Relaxed structures from a DFT study of Ti(CH3NCH2) adsorbed on N/Ti-terminated TiN(100)

They can include metastable forms and reference structures, such as a clean host or a free molecule. Learned potentials proposed many of the starting structures, and made any amorphous part.

A slab (C2H5N49Ti49), relaxed in rev-vdW-DF2 with the first 48 atoms held:
105
Lattice="10.7848 0 0 -4.148 9.9552 0 0 0 25" pbc="T T F"
N 0.01 0 6
Ti 2.084 0.415 6
N 4.158 0.83 6
Ti 6.232 1.244 6
N 8.306 1.659 6
Ti -0.405 2.074 6
N 1.669 2.489 6
Ti 3.743 2.904 6
N 5.817 3.318 6
Ti 7.891 3.733 6
N -0.82 4.148 6
Ti 1.254 4.563 6
N 3.328 4.978 6
Ti 5.402 5.392 6
N 7.476 5.807 6
Ti -1.234 6.222 6
N 0.84 6.637 6
Ti 2.914 7.052 6
N 4.988 7.466 6
Ti 7.062 7.881 6
N -1.649 8.296 6
Ti 0.425 8.711 6
N 2.499 9.126 6
Ti 4.573 9.54 6
Ti 0.01 0 8.115
N 2.084 0.415 8.115
Ti 4.158 0.83 8.115
N 6.232 1.244 8.115
Ti 8.306 1.659 8.115
N -0.405 2.074 8.115
Ti 1.669 2.489 8.115
N 3.743 2.904 8.115
Ti 5.817 3.318 8.115
N 7.891 3.733 8.115
Ti -0.82 4.148 8.115
N 1.254 4.563 8.115
Ti 3.328 4.978 8.115
N 5.402 5.392 8.115
Ti 7.476 5.807 8.115
N -1.234 6.222 8.115
Ti 0.84 6.637 8.115
N 2.914 7.052 8.115
Ti 4.988 7.466 8.115
N 7.062 7.881 8.115
Ti -1.649 8.296 8.115
N 0.425 8.711 8.115
Ti 2.499 9.126 8.115
N 4.573 9.54 8.115
N 4.159 0.828 10.249
Ti 6.2 1.235 10.231
N 8.301 1.659 10.241
Ti -0.382 2.067 10.225
Ti 3.73 2.874 10.233
N 5.815 3.318 10.239
Ti 7.897 3.734 10.208
N -0.821 4.147 10.238
Ti 1.252 4.551 10.216
N 3.328 4.975 10.24
Ti 5.402 5.394 10.21
N 7.475 5.805 10.238
Ti -1.238 6.226 10.22
N 0.84 6.64 10.24
Ti 2.913 7.057 10.212
N 4.986 7.465 10.238
Ti 7.064 7.888 10.223
Ti 0.409 8.736 10.226
N 2.495 9.126 10.241
Ti 4.576 9.539 10.213
N 0.015 0.003 10.254
Ti 2.098 0.421 10.336
N 1.669 2.488 10.252
N -1.65 8.297 10.258
Ti 8.3 1.672 12.228
Ti 5.817 3.328 12.227
Ti -0.838 4.15 12.232
Ti 3.341 4.992 12.229
Ti 7.46 5.801 12.23
Ti 0.853 6.63 12.225
Ti 4.981 7.45 12.232
Ti 2.513 9.114 12.23
Ti 1.64 2.583 12.296
Ti -1.641 8.219 12.29
N 0.436 8.689 12.339
Ti 6.566 9.925 12.28
N 2.068 0.421 12.405
Ti 4.22 0.827 12.389
N 6.258 1.25 12.373
N -0.426 2.088 12.377
N 3.758 2.929 12.369
N 7.887 3.733 12.379
N 1.25 4.578 12.391
N 5.399 5.39 12.385
N -1.237 6.215 12.39
N 2.912 7.05 12.381
N 7.045 7.856 12.373
N 4.564 9.536 12.391
Ti 2.092 0.498 14.295
N 4.088 0.687 14.534
H 0.048 8.513 14.838
H 4.274 2.759 14.897
C -0.406 9.437 15.213
C 4.56 1.799 15.357
H 5.662 1.761 15.449
H -0.378 9.51 16.314
H 4.142 1.761 16.381

A slab (C2H5N49Ti49), relaxed in rev-vdW-DF2 with the first 48 atoms held:
105
Lattice="10.7848 0 0 -4.148 9.9552 0 0 0 25" pbc="T T F"
N 0.01 0 6
Ti 2.084 0.415 6
N 4.158 0.83 6
Ti 6.232 1.244 6
N 8.306 1.659 6
Ti -0.405 2.074 6
N 1.669 2.489 6
Ti 3.743 2.904 6
N 5.817 3.318 6
Ti 7.891 3.733 6
N -0.82 4.148 6
Ti 1.254 4.563 6
N 3.328 4.978 6
Ti 5.402 5.392 6
N 7.476 5.807 6
Ti -1.234 6.222 6
N 0.84 6.637 6
Ti 2.914 7.052 6
N 4.988 7.466 6
Ti 7.062 7.881 6
N -1.649 8.296 6
Ti 0.425 8.711 6
N 2.499 9.126 6
Ti 4.573 9.54 6
Ti 0.01 0 8.115
N 2.084 0.415 8.115
Ti 4.158 0.83 8.115
N 6.232 1.244 8.115
Ti 8.306 1.659 8.115
N -0.405 2.074 8.115
Ti 1.669 2.489 8.115
N 3.743 2.904 8.115
Ti 5.817 3.318 8.115
N 7.891 3.733 8.115
Ti -0.82 4.148 8.115
N 1.254 4.563 8.115
Ti 3.328 4.978 8.115
N 5.402 5.392 8.115
Ti 7.476 5.807 8.115
N -1.234 6.222 8.115
Ti 0.84 6.637 8.115
N 2.914 7.052 8.115
Ti 4.988 7.466 8.115
N 7.062 7.881 8.115
Ti -1.649 8.296 8.115
N 0.425 8.711 8.115
Ti 2.499 9.126 8.115
N 4.573 9.54 8.115
N 0.008 0.006 10.241
Ti 2.086 0.408 10.21
N 4.158 0.831 10.237
Ti 6.231 1.245 10.21
N 8.306 1.661 10.24
Ti -0.407 2.107 10.229
N 1.668 2.493 10.241
Ti 3.737 2.903 10.212
N 5.819 3.319 10.238
Ti 7.915 3.751 10.225
Ti 1.224 4.571 10.24
N 3.325 4.975 10.242
Ti 5.411 5.398 10.219
N 0.84 6.637 10.249
Ti 2.909 7.051 10.213
N 4.989 7.469 10.237
Ti 7.077 7.868 10.223
Ti 0.417 8.702 10.225
N 2.5 9.128 10.236
Ti 4.574 9.537 10.21
N -0.819 4.148 10.251
N 7.479 5.809 10.256
Ti -1.231 6.21 10.334
N -1.65 8.291 10.255
Ti 10.778 0.007 12.229
Ti 4.172 0.836 12.231
Ti 8.296 1.648 12.228
Ti 1.682 2.486 12.229
Ti 5.81 3.301 12.223
Ti 3.345 4.967 12.23
Ti 4.985 7.485 12.229
Ti 2.501 9.147 12.229
N 7.873 3.719 12.347
Ti 7.397 5.798 12.285
Ti 0.934 6.667 12.285
Ti -1.675 8.382 12.288
N 2.084 0.428 12.391
N 6.232 1.248 12.385
N -0.4 2.044 12.365
N 3.745 2.906 12.382
Ti -0.819 4.085 12.393
N 1.279 4.553 12.381
N 5.395 5.391 12.391
N -1.231 6.244 12.401
N 2.928 7.06 12.389
N 7.039 7.898 12.374
N 0.442 8.735 12.376
N 4.572 9.545 12.379
Ti -1.126 6.213 14.28
N -0.971 4.208 14.565
H 7.701 4.118 14.807
H 1.066 3.86 15.005
C 8.599 4.589 15.215
C 0.192 4.396 15.399
H 0.551 5.497 15.383
H 8.637 4.569 16.317
H 0.007 4.134 16.452

A slab (C2H5N49Ti49), relaxed in rev-vdW-DF2 with the first 48 atoms held:
105
Lattice="10.7848 0 0 -4.148 9.9552 0 0 0 25" pbc="T T F"
N 0.01 0 6
Ti 2.084 0.415 6
N 4.158 0.83 6
Ti 6.232 1.244 6
N 8.306 1.659 6
Ti -0.405 2.074 6
N 1.669 2.489 6
Ti 3.743 2.904 6
N 5.817 3.318 6
Ti 7.891 3.733 6
N -0.82 4.148 6
Ti 1.254 4.563 6
N 3.328 4.978 6
Ti 5.402 5.392 6
N 7.476 5.807 6
Ti -1.234 6.222 6
N 0.84 6.637 6
Ti 2.914 7.052 6
N 4.988 7.466 6
Ti 7.062 7.881 6
N -1.649 8.296 6
Ti 0.425 8.711 6
N 2.499 9.126 6
Ti 4.573 9.54 6
Ti 0.01 0 8.115
N 2.084 0.415 8.115
Ti 4.158 0.83 8.115
N 6.232 1.244 8.115
Ti 8.306 1.659 8.115
N -0.405 2.074 8.115
Ti 1.669 2.489 8.115
N 3.743 2.904 8.115
Ti 5.817 3.318 8.115
N 7.891 3.733 8.115
Ti -0.82 4.148 8.115
N 1.254 4.563 8.115
Ti 3.328 4.978 8.115
N 5.402 5.392 8.115
Ti 7.476 5.807 8.115
N -1.234 6.222 8.115
Ti 0.84 6.637 8.115
N 2.914 7.052 8.115
Ti 4.988 7.466 8.115
N 7.062 7.881 8.115
Ti -1.649 8.296 8.115
N 0.425 8.711 8.115
Ti 2.499 9.126 8.115
N 4.573 9.54 8.115
Ti 2.067 0.434 10.233
N 4.155 0.829 10.24
Ti 6.236 1.244 10.214
Ti 3.723 2.896 10.221
N 5.816 3.319 10.24
Ti 7.91 3.73 10.223
Ti 1.242 4.539 10.228
N 3.326 4.978 10.239
Ti 5.406 5.393 10.213
N 7.475 5.807 10.24
Ti -1.236 6.211 10.219
N 0.84 6.635 10.242
Ti 2.912 7.054 10.212
N 4.986 7.465 10.239
Ti 7.06 7.888 10.22
N -1.649 8.299 10.244
Ti 0.423 8.715 10.214
N 2.499 9.125 10.239
Ti 4.581 9.547 10.222
N 0.011 0.001 10.256
N 8.312 1.662 10.252
Ti -0.392 2.077 10.316
N 1.668 2.488 10.255
N -0.82 4.146 10.255
Ti 4.165 0.819 12.23
Ti 5.811 3.329 12.229
Ti 3.327 4.989 12.228
Ti 7.46 5.807 12.234
Ti 0.851 6.647 12.233
Ti 4.972 7.458 12.233
Ti -1.636 8.292 12.234
Ti 2.496 9.115 12.232
Ti 8.247 1.648 12.272
Ti -0.842 4.219 12.303
Ti 6.652 9.88 12.305
N 2.103 0.391 12.356
N 6.227 1.243 12.389
N -0.402 2.074 12.373
Ti 1.721 2.498 12.36
N 3.758 2.907 12.362
N 7.867 3.747 12.37
N 1.265 4.592 12.356
N 5.398 5.391 12.38
N -1.238 6.23 12.392
N 2.911 7.051 12.384
N 7.058 7.872 12.391
N 0.424 8.71 12.382
N 4.556 9.516 12.37
Ti -0.317 2.079 14.337
H 2.598 1.741 14.758
C 1.788 2.504 14.767
H 2.229 3.525 14.779
N 0.822 2.29 15.807
C 1.256 2.355 17.178
H 2.043 1.604 17.383
H 1.682 3.35 17.415
H 0.412 2.168 17.858

A slab (C2H5N49Ti49), relaxed in rev-vdW-DF2 with the first 48 atoms held:
105
Lattice="10.7848 0 0 -4.148 9.9552 0 0 0 25" pbc="T T F"
N 0.01 0 6
Ti 2.084 0.415 6
N 4.158 0.83 6
Ti 6.232 1.244 6
N 8.306 1.659 6
Ti -0.405 2.074 6
N 1.669 2.489 6
Ti 3.743 2.904 6
N 5.817 3.318 6
Ti 7.891 3.733 6
N -0.82 4.148 6
Ti 1.254 4.563 6
N 3.328 4.978 6
Ti 5.402 5.392 6
N 7.476 5.807 6
Ti -1.234 6.222 6
N 0.84 6.637 6
Ti 2.914 7.052 6
N 4.988 7.466 6
Ti 7.062 7.881 6
N -1.649 8.296 6
Ti 0.425 8.711 6
N 2.499 9.126 6
Ti 4.573 9.54 6
Ti 0.01 0 8.115
N 2.084 0.415 8.115
Ti 4.158 0.83 8.115
N 6.232 1.244 8.115
Ti 8.306 1.659 8.115
N -0.405 2.074 8.115
Ti 1.669 2.489 8.115
N 3.743 2.904 8.115
Ti 5.817 3.318 8.115
N 7.891 3.733 8.115
Ti -0.82 4.148 8.115
N 1.254 4.563 8.115
Ti 3.328 4.978 8.115
N 5.402 5.392 8.115
Ti 7.476 5.807 8.115
N -1.234 6.222 8.115
Ti 0.84 6.637 8.115
N 2.914 7.052 8.115
Ti 4.988 7.466 8.115
N 7.062 7.881 8.115
Ti -1.649 8.296 8.115
N 0.425 8.711 8.115
Ti 2.499 9.126 8.115
N 4.573 9.54 8.115
N 0.003 0.001 10.238
Ti 2.096 0.421 10.216
N 4.155 0.822 10.223
Ti -0.406 2.076 10.222
N 5.822 3.327 10.218
Ti 7.906 3.736 10.2
N -0.806 4.148 10.235
Ti 1.273 4.545 10.224
Ti 5.399 5.405 10.201
N 7.482 5.816 10.228
Ti -1.227 6.217 10.203
N 0.845 6.63 10.239
Ti 2.915 7.056 10.225
N 4.984 7.476 10.236
Ti 7.054 7.884 10.203
N -1.653 8.29 10.231
Ti 0.428 8.725 10.216
Ti 4.548 9.55 10.222
Ti 6.198 1.253 10.317
N 8.298 1.662 10.261
N 1.677 2.483 10.259
Ti 3.767 2.869 10.311
N 3.334 4.97 10.264
N 2.49 9.131 10.26
Ti 5.923 3.495 12.207
Ti -0.81 4.164 12.23
Ti 7.506 5.85 12.219
Ti 0.836 6.623 12.228
Ti 4.996 7.479 12.23
Ti -1.679 8.249 12.215
Ti 6.638 9.942 12.227
N 2.017 0.38 12.347
Ti 4.026 0.682 12.303
Ti 8.353 1.671 12.259
Ti 1.639 2.484 12.258
Ti 3.328 5.007 12.264
N 0.416 8.658 12.346
Ti 2.506 9.085 12.26
N -0.404 2.076 12.389
N 7.925 3.766 12.378
N 1.277 4.552 12.396
N 5.421 5.443 12.365
N -1.223 6.218 12.38
N 2.915 7.05 12.393
N 7.054 7.887 12.377
N 4.554 9.557 12.397
N 6.187 1.292 12.528
N 3.817 2.861 12.528
Ti 5.071 1.981 14.117
H -0.425 9.325 14.651
C 3.736 0.464 14.828
H 2.729 0.801 15.151
N 4.841 0.905 15.644
H 1.159 9.077 16.673
C 5.166 0.204 16.86
H 6.093 0.604 17.297
H 4.36 0.301 17.613
